Relaxed crystal structures

CO2 (P42/mnm), relaxed in rev-vdW-DF2:
{"group": "P4_2/mnm", "cell": {"a": 4.363, "c": 4.676}, "sites": [["C", "2a", 0, 0, 0], ["O", "4f", 0.1896, 0.1896, 0]]}
